Relaxed structures: P63/mmc Mg(0001) on Fd-3m LaMg2(111)

4 cells of Mg(0001) on 1 of LaMg2(111), with [1-210] along [10-1]; the film is strained by −1.4% and −1.4% in the plane and +0.8% along its normal. The learned potential PET-MAD placed the film on the substrate, for up to three pairs of terminations. DFT then relaxed up to 6 Å on each side of the interface, with the rest of the substrate held and the rest of the film rigid, and the same atoms of each slab alone.

The interface (6 La and 32 Mg atoms), relaxed in r2SCAN+rVV10:
38
Lattice="6.1934 0 0 -3.0967 5.3637 0 0 0 40.32" pbc="T T F"
Mg 1.529 2.679 7.198
Mg 4.638 2.681 7.2
Mg -0.012 5.352 7.202
La 3.082 5.359 8.99
Mg -0.005 3.571 9.646
La 3.091 1.791 10.198
Mg 0 1.788 12.121
Mg -1.548 4.47 12.121
Mg 1.548 4.47 12.121
La 3.097 1.788 14.018
Mg 0 0 14.65
La -0.002 3.576 15.246
Mg 1.561 0.899 17.155
Mg 4.63 0.901 17.153
Mg 3.095 3.557 17.155
La 0 3.569 19.229
Mg 3.097 1.78 19.776
La 6.177 0 20.086
Mg -1.542 2.677 22.392
Mg 1.535 2.675 22.406
Mg -0.005 5.341 22.391
Mg 3.093 5.352 23.169
Mg 3.11 1.76 25.113
Mg 0.011 1.806 25.429
Mg -1.499 4.421 25.411
Mg 1.522 4.421 25.425
Mg 1.55 2.66 28
Mg 4.646 2.66 28
Mg 0.001 5.342 28
Mg 3.098 5.342 28
Mg 0.003 1.767 30.613
Mg 3.1 1.767 30.613
Mg -1.545 4.449 30.613
Mg 1.552 4.449 30.613
Mg 1.55 2.661 33.248
Mg 4.646 2.661 33.248
Mg 0.001 5.343 33.248
Mg 3.098 5.343 33.248

The slab of Fd-3m LaMg2(111) alone (6 La and 12 Mg atoms), relaxed in r2SCAN+rVV10:
18
Lattice="6.1934 0 0 -3.0967 5.3637 0 0 0 25.92" pbc="T T F"
Mg 1.529 2.679 6.51
Mg 4.638 2.681 6.512
Mg -0.012 5.352 6.514
La 3.082 5.359 8.302
Mg -0.005 3.571 8.958
La 3.091 1.791 9.51
Mg 0 1.788 11.433
Mg -1.548 4.47 11.433
Mg 1.548 4.47 11.433
La 3.097 1.788 13.33
Mg 0 0 13.962
La 0.017 3.568 14.56
Mg 1.547 0.905 16.499
Mg 4.644 0.899 16.498
Mg 3.09 3.578 16.499
La -0.024 3.595 18.351
Mg 3.094 1.797 19.091
La -3.077 5.359 19.473

The strained slab of P63/mmc Mg(0001) alone (20 Mg atoms), relaxed in r2SCAN+rVV10:
20
Lattice="6.1934 0 0 -3.0967 5.3637 0 0 0 24" pbc="T T F"
Mg 1.574 2.635 6.759
Mg 4.67 2.633 6.76
Mg -3.07 5.316 6.759
Mg 0.025 5.318 6.755
Mg 0.024 1.739 9.389
Mg 3.119 1.741 9.393
Mg -1.524 4.422 9.389
Mg 1.573 4.422 9.391
Mg 1.574 2.631 11.998
Mg 4.671 2.631 11.998
Mg 0.026 5.313 11.998
Mg 3.123 5.313 11.998
Mg 0.028 1.738 14.611
Mg 3.124 1.738 14.611
Mg -1.521 4.42 14.611
Mg 1.576 4.42 14.611
Mg 1.574 2.632 17.245
Mg 4.671 2.632 17.245
Mg 0.026 5.313 17.245
Mg 3.122 5.313 17.245

The interface (6 La and 32 Mg atoms), relaxed in r2SCAN+rVV10:
38
Lattice="6.1934 0 0 -3.0967 5.3637 0 0 0 40.32" pbc="T T F"
La 3.088 5.355 7.3
Mg -0.007 3.571 7.624
La 3.099 1.789 8.395
Mg 0.001 1.787 10.237
Mg -1.55 4.466 10.242
Mg 1.547 4.468 10.237
La 3.097 1.788 12.121
Mg 0 0 12.753
La 0 3.576 13.386
Mg 1.548 0.894 15.282
Mg 4.645 0.894 15.282
Mg 3.097 3.576 15.282
La 0.002 3.579 17.117
Mg 3.085 1.804 17.763
La 6.175 0.024 18.501
Mg 3.084 0.003 20.182
Mg -1.545 2.713 20.184
Mg 1.526 2.71 20.172
Mg 0.016 1.784 22.645
Mg 1.585 4.498 22.637
Mg 3.113 1.803 22.731
Mg -1.545 4.493 22.661
Mg 0.003 0.026 25.247
Mg 3.103 0.019 25.286
Mg -1.538 2.708 25.287
Mg 1.548 2.711 25.28
Mg 0.018 1.805 27.893
Mg 3.115 1.805 27.893
Mg -1.53 4.487 27.893
Mg 1.567 4.487 27.893
Mg 0.02 0.016 30.506
Mg 3.116 0.016 30.506
Mg -1.529 2.698 30.506
Mg 1.568 2.698 30.506
Mg 0.018 1.806 33.141
Mg 3.115 1.806 33.141
Mg -1.53 4.487 33.141
Mg 1.567 4.487 33.141

The slab of Fd-3m LaMg2(111) alone (6 La and 12 Mg atoms), relaxed in r2SCAN+rVV10:
18
Lattice="6.1934 0 0 -3.0967 5.3637 0 0 0 25.92" pbc="T T F"
La 3.088 5.355 6.507
Mg -0.007 3.571 6.831
La 3.099 1.789 7.601
Mg 0.001 1.787 9.444
Mg -1.55 4.466 9.449
Mg 1.547 4.468 9.444
La 3.097 1.788 11.328
Mg 0 0 11.96
La 0 3.576 12.592
Mg 1.548 0.894 14.489
Mg 4.645 0.894 14.489
Mg 3.097 3.576 14.489
La 0.003 3.574 16.553
Mg 3.091 1.792 17.013
La 6.172 0.013 17.593
Mg 3.088 0.031 19.525
Mg 1.561 2.675 19.522
Mg 4.615 2.675 19.525
